Relaxed structures: P42/mnm MoO2(100) on Pm-3m SrMg(110)

11 cells of MoO2(100) on 6 of SrMg(110), with [012] along [1-11]; the film is strained by +2.4% and −1.0% in the plane and −1.0% along its normal. The learned potential PET-MAD placed the film on the substrate, for up to three pairs of terminations. DFT then relaxed up to 6 Å on each side of the interface, with the rest of the substrate held and the rest of the film rigid, and the same atoms of each slab alone.

The interface (24 Mg, 55 Mo, 110 O and 24 Sr atoms), relaxed in r2SCAN+rVV10:
213
Lattice="4.1791 5.9101 0 -16.7163 11.8202 0 0 0 35.84" pbc="T T F"
Sr 0 2.946 6.667
Sr -8.358 8.857 6.667
Sr -4.179 8.857 6.667
Sr 0 8.857 6.667
Sr -12.537 14.767 6.667
Sr -8.358 14.767 6.667
Mg -6.269 5.902 6.872
Mg -2.09 5.902 6.872
Mg 2.089 5.902 6.872
Mg -14.627 11.812 6.872
Mg -10.448 11.812 6.872
Mg -6.269 11.812 6.872
Mg -2.087 2.956 9.566
Mg 2.092 2.956 9.566
Mg -10.445 8.866 9.566
Mg -6.266 8.866 9.566
Mg -2.087 8.866 9.566
Mg -10.445 14.776 9.566
Sr 0.001 -0.001 9.673
Sr -8.358 5.909 9.673
Sr -4.179 5.909 9.673
Sr 0 5.909 9.673
Sr -12.537 11.819 9.673
Sr -8.358 11.819 9.673
Sr -4.155 3.011 12.401
Mg 2.349 5.574 12.429
Sr -12.594 8.911 12.486
Sr -4.053 9.188 12.534
Sr -0.102 2.973 12.567
Sr -12.641 14.428 12.634
Sr -8.478 8.647 12.652
Mg -2.212 6.029 12.799
Mg -15.179 11.623 12.835
Mg -5.929 6.207 12.927
Mg -10.213 11.784 12.927
Mg -6.662 11.685 13.219
Mg -4.759 4.884 15.331
Sr 1.23 6.66 15.327
Mg -10.391 13.988 15.402
Mg -1.791 4.395 15.482
Mg -11.133 7.886 15.509
Mg -5.881 8.545 15.51
Sr -12.986 11.305 15.639
Mg -12.556 16.682 15.643
Sr -2.423 7.716 16.202
Sr -8.195 6.005 16.272
Sr -9.124 10.931 16.463
Sr 1.178 2.875 16.665
O -3.245 5.241 16.732
O 2.434 5.002 16.791
O -0.599 5.83 16.773
O -4.286 9.311 16.832
O -13.53 13.306 16.796
O -5.945 4.364 16.877
O -9.434 8.169 16.899
O -10.745 12.703 16.908
O -15.862 11.942 17.02
O -7.808 12.82 17.063
O -6.684 7.732 17.159
Mo -12.193 13.12 18.247
Mo -4.453 4.531 18.291
Mo -1.802 5.048 18.288
Mo 0.875 5.721 18.275
Mo 3.336 6.16 18.275
Mo -11.113 8.311 18.258
Mo -5.769 9.282 18.255
Mo -9.263 13.74 18.275
Mo -8.116 8.669 18.367
Mo -14.53 12.417 18.44
Mo -2.942 9.822 18.463
O -4.561 10.89 18.875
O -9.827 9.693 19.016
O 0.424 1.63 19.069
O -10.956 14.42 19.241
O -5.975 5.283 19.321
O -3.359 5.813 19.282
O -0.66 6.333 19.344
O -7.159 10.132 19.308
O -13.642 13.914 19.33
O 1.946 6.9 19.422
O -12.47 9.128 19.363
O -12.849 16.614 19.449
O -4.081 3.135 19.506
O 1.268 4.199 19.493
O -2.509 8.359 19.525
O -6.356 12.901 19.498
O -1.434 3.664 19.604
O -5.222 8.045 19.577
O -11.705 11.827 19.569
O -8.992 12.226 19.55
O -7.808 7.409 19.719
O -14.283 11.097 19.709
Mo 0.159 2.96 20.649
Mo -2.628 2.416 20.721
Mo -6.19 6.721 20.74
Mo -3.769 7.213 20.722
Mo -0.878 7.768 20.725
Mo -10.227 11.014 20.662
Mo -7.37 11.581 20.675
Mo -4.96 12.071 20.686
Mo -13.912 15.344 20.691
Mo -11.413 15.778 20.685
Mo -12.632 10.49 20.763
O -0.957 1.675 21.729
O -7.46 5.403 21.651
O -2.12 6.505 21.728
O -8.58 10.258 21.662
O -5.906 10.716 21.745
O -15.04 13.985 21.733
O -9.733 15.102 21.72
O -4.745 5.89 21.802
O 0.554 6.995 21.836
O -11.161 9.656 21.778
O -12.397 14.489 21.772
O -2.886 3.805 22.044
O -0.199 4.314 22.01
O 2.451 4.878 22.027
O -9.344 7.51 22.047
O -4.015 8.614 22.05
O -1.345 9.16 22.019
O -15.814 11.288 22.022
O -10.477 12.371 22.032
O -7.801 12.917 22.026
O -6.646 8.054 22.073
O -13.108 11.823 22.077
Mo -4.421 4.549 23.109
Mo -1.761 5.086 23.109
Mo 0.898 5.623 23.109
Mo 3.558 6.161 23.109
Mo -10.879 8.31 23.109
Mo -8.22 8.847 23.109
Mo -5.56 9.384 23.109
Mo -2.901 9.922 23.109
Mo -14.678 12.608 23.109
Mo -12.019 13.145 23.109
Mo -9.36 13.683 23.109
O 0.479 1.562 24.201
O -5.979 5.323 24.201
O -3.32 5.861 24.201
O -0.66 6.398 24.201
O 1.999 6.935 24.201
O -12.438 9.084 24.201
O -9.778 9.622 24.201
O -7.119 10.159 24.201
O -4.46 10.696 24.201
O -13.578 13.92 24.201
O -10.918 14.457 24.201
O -4.07 3.183 24.498
O -1.411 3.721 24.498
O 1.249 4.258 24.498
O -7.869 7.481 24.498
O -5.21 8.019 24.498
O -2.55 8.556 24.498
O -14.328 11.242 24.498
O -11.668 11.78 24.498
O -9.009 12.317 24.498
O -6.35 12.854 24.498
O -12.808 16.615 24.498
Mo -2.513 2.387 25.5
Mo 0.147 2.925 25.5
Mo -6.312 6.686 25.5
Mo -3.652 7.223 25.5
Mo -0.993 7.76 25.5
Mo -12.77 10.447 25.5
Mo -10.111 10.984 25.5
Mo -7.451 11.521 25.5
Mo -4.792 12.059 25.5
Mo -13.91 15.282 25.5
Mo -11.251 15.82 25.5
O -0.962 1.635 26.675
O -7.42 5.396 26.675
O -4.761 5.933 26.675
O -2.101 6.47 26.675
O 0.558 7.007 26.675
O -11.219 9.694 26.675
O -8.56 10.231 26.675
O -5.901 10.768 26.675
O -15.019 13.992 26.675
O -12.359 14.529 26.675
O -9.7 15.067 26.675
O -2.854 3.706 27.025
O -0.195 4.244 27.025
O 2.464 4.781 27.025
O -9.313 7.467 27.025
O -6.654 8.005 27.025
O -3.994 8.542 27.025
O -1.335 9.079 27.025
O -15.771 11.228 27.025
O -13.112 11.765 27.025
O -10.453 12.303 27.025
O -7.793 12.84 27.025
Mo -4.429 4.571 27.892
Mo -1.77 5.108 27.892
Mo 0.89 5.645 27.892
Mo 3.549 6.182 27.892
Mo -10.888 8.332 27.892
Mo -8.228 8.869 27.892
Mo -5.569 9.406 27.892
Mo -2.909 9.943 27.892
Mo -14.687 12.63 27.892
Mo -12.027 13.167 27.892
Mo -9.368 13.704 27.892
O -5.79 4.454 29.229
O -3.13 4.991 29.229
O -0.471 5.529 29.229
O 2.189 6.066 29.229
O -9.589 8.752 29.229
O -6.929 9.289 29.229
O -4.27 9.827 29.229
O -16.047 12.513 29.229
O -13.388 13.05 29.229
O -10.729 13.588 29.229
O -8.069 14.125 29.229

The strained slab of P42/mnm MoO2(100) alone (55 Mo and 110 O atoms), relaxed in r2SCAN+rVV10:
165
Lattice="4.1791 5.9101 0 -16.7163 11.8202 0 0 0 25.6" pbc="T T F"
O -3.008 4.654 6.709
O 2.286 5.718 6.713
O -9.436 8.355 6.766
O -6.848 8.895 6.763
O -4.121 9.427 6.764
O -1.526 9.912 6.788
O -15.885 12.107 6.773
O -13.297 12.647 6.763
O -10.576 13.2 6.761
O -7.987 13.732 6.761
O -0.315 4.979 6.857
Mo -4.391 4.649 8.044
Mo -10.864 8.409 8.045
Mo -5.549 9.483 8.045
Mo -11.996 13.244 8.045
Mo -1.786 5.162 8.094
Mo 0.985 5.674 8.094
Mo 3.571 6.285 8.053
Mo -8.196 8.904 8.142
Mo -2.889 9.966 8.145
Mo -14.646 12.649 8.139
Mo -9.334 13.741 8.138
O 0.486 1.83 8.826
O -5.979 5.572 8.813
O -3.367 6.144 8.814
O -0.63 6.625 8.8
O 1.98 7.219 8.804
O -12.444 9.354 8.801
O -9.802 9.887 8.809
O -7.128 10.43 8.8
O -4.489 10.965 8.802
O -13.587 14.18 8.799
O -10.939 14.728 8.805
O -4.079 3.354 9.307
O -1.425 3.871 9.335
O -5.232 8.207 9.325
O -11.694 11.964 9.32
O -6.374 13.041 9.32
O -12.839 16.796 9.307
O 1.251 4.365 9.352
O -7.862 7.546 9.382
O -2.532 8.624 9.372
O -14.324 11.304 9.383
O -9.002 12.384 9.384
Mo -2.578 2.479 10.445
Mo -6.18 6.808 10.441
Mo -3.785 7.312 10.445
Mo -0.865 7.874 10.436
Mo -12.641 10.569 10.444
Mo -10.247 11.072 10.441
Mo -7.323 11.646 10.441
Mo -4.929 12.146 10.44
Mo -13.81 15.395 10.442
Mo -11.392 15.906 10.438
Mo 0.111 3.017 10.452
O -0.959 1.662 11.425
O -7.416 5.47 11.373
O -2.089 6.537 11.375
O -8.556 10.308 11.376
O -15.005 14.04 11.408
O -9.698 15.141 11.377
O -4.736 5.924 11.465
O 0.588 7.005 11.458
O -11.192 9.685 11.465
O -5.875 10.758 11.464
O -12.342 14.526 11.462
O -2.844 3.815 11.796
O -0.193 4.345 11.784
O 2.49 4.885 11.79
O -9.318 7.578 11.794
O -6.628 8.11 11.791
O -3.996 8.652 11.799
O -1.307 9.181 11.779
O -15.782 11.341 11.787
O -13.084 11.867 11.793
O -10.459 12.414 11.795
O -7.766 12.943 11.792
Mo -4.404 4.614 12.843
Mo -1.744 5.151 12.843
Mo 0.915 5.688 12.843
Mo 3.575 6.226 12.843
Mo -10.862 8.375 12.843
Mo -8.203 8.912 12.843
Mo -5.543 9.449 12.843
Mo -2.884 9.987 12.843
Mo -14.661 12.673 12.843
Mo -12.002 13.21 12.843
Mo -9.342 13.748 12.843
O 0.496 1.627 13.934
O -5.962 5.388 13.934
O -3.303 5.926 13.934
O -0.643 6.463 13.934
O 2.016 7 13.934
O -12.421 9.149 13.934
O -9.761 9.687 13.934
O -7.102 10.224 13.934
O -4.442 10.761 13.934
O -13.56 13.985 13.934
O -10.901 14.522 13.934
O -4.053 3.248 14.232
O -1.394 3.786 14.232
O 1.266 4.323 14.232
O -7.852 7.546 14.232
O -5.193 8.084 14.232
O -2.533 8.621 14.232
O -14.311 11.307 14.232
O -11.651 11.845 14.232
O -8.992 12.382 14.232
O -6.333 12.919 14.232
O -12.791 16.68 14.232
Mo -2.495 2.452 15.234
Mo 0.164 2.99 15.234
Mo -6.295 6.751 15.234
Mo -3.635 7.288 15.234
Mo -0.976 7.825 15.234
Mo -12.753 10.512 15.234
Mo -10.094 11.049 15.234
Mo -7.434 11.586 15.234
Mo -4.775 12.124 15.234
Mo -13.893 15.347 15.234
Mo -11.234 15.885 15.234
O -0.945 1.7 16.409
O -7.403 5.46 16.409
O -4.744 5.998 16.409
O -2.084 6.535 16.409
O 0.575 7.072 16.409
O -11.202 9.759 16.409
O -8.543 10.296 16.409
O -5.884 10.833 16.409
O -15.002 14.057 16.409
O -12.342 14.594 16.409
O -9.683 15.132 16.409
O -2.837 3.771 16.759
O -0.178 4.309 16.759
O 2.482 4.846 16.759
O -9.296 7.532 16.759
O -6.637 8.069 16.759
O -3.977 8.607 16.759
O -1.318 9.144 16.759
O -15.754 11.293 16.759
O -13.095 11.831 16.759
O -10.436 12.368 16.759
O -7.776 12.905 16.759
Mo -4.412 4.636 17.626
Mo -1.753 5.173 17.626
Mo 0.907 5.71 17.626
Mo 3.566 6.247 17.626
Mo -10.871 8.397 17.626
Mo -8.211 8.934 17.626
Mo -5.552 9.471 17.626
Mo -2.892 10.008 17.626
Mo -14.67 12.695 17.626
Mo -12.01 13.232 17.626
Mo -9.351 13.769 17.626
O -5.773 4.519 18.963
O -3.113 5.056 18.963
O -0.454 5.593 18.963
O 2.206 6.131 18.963
O -9.572 8.817 18.963
O -6.912 9.354 18.963
O -4.253 9.892 18.963
O -16.03 12.578 18.963
O -13.371 13.115 18.963
O -10.712 13.653 18.963
O -8.052 14.19 18.963
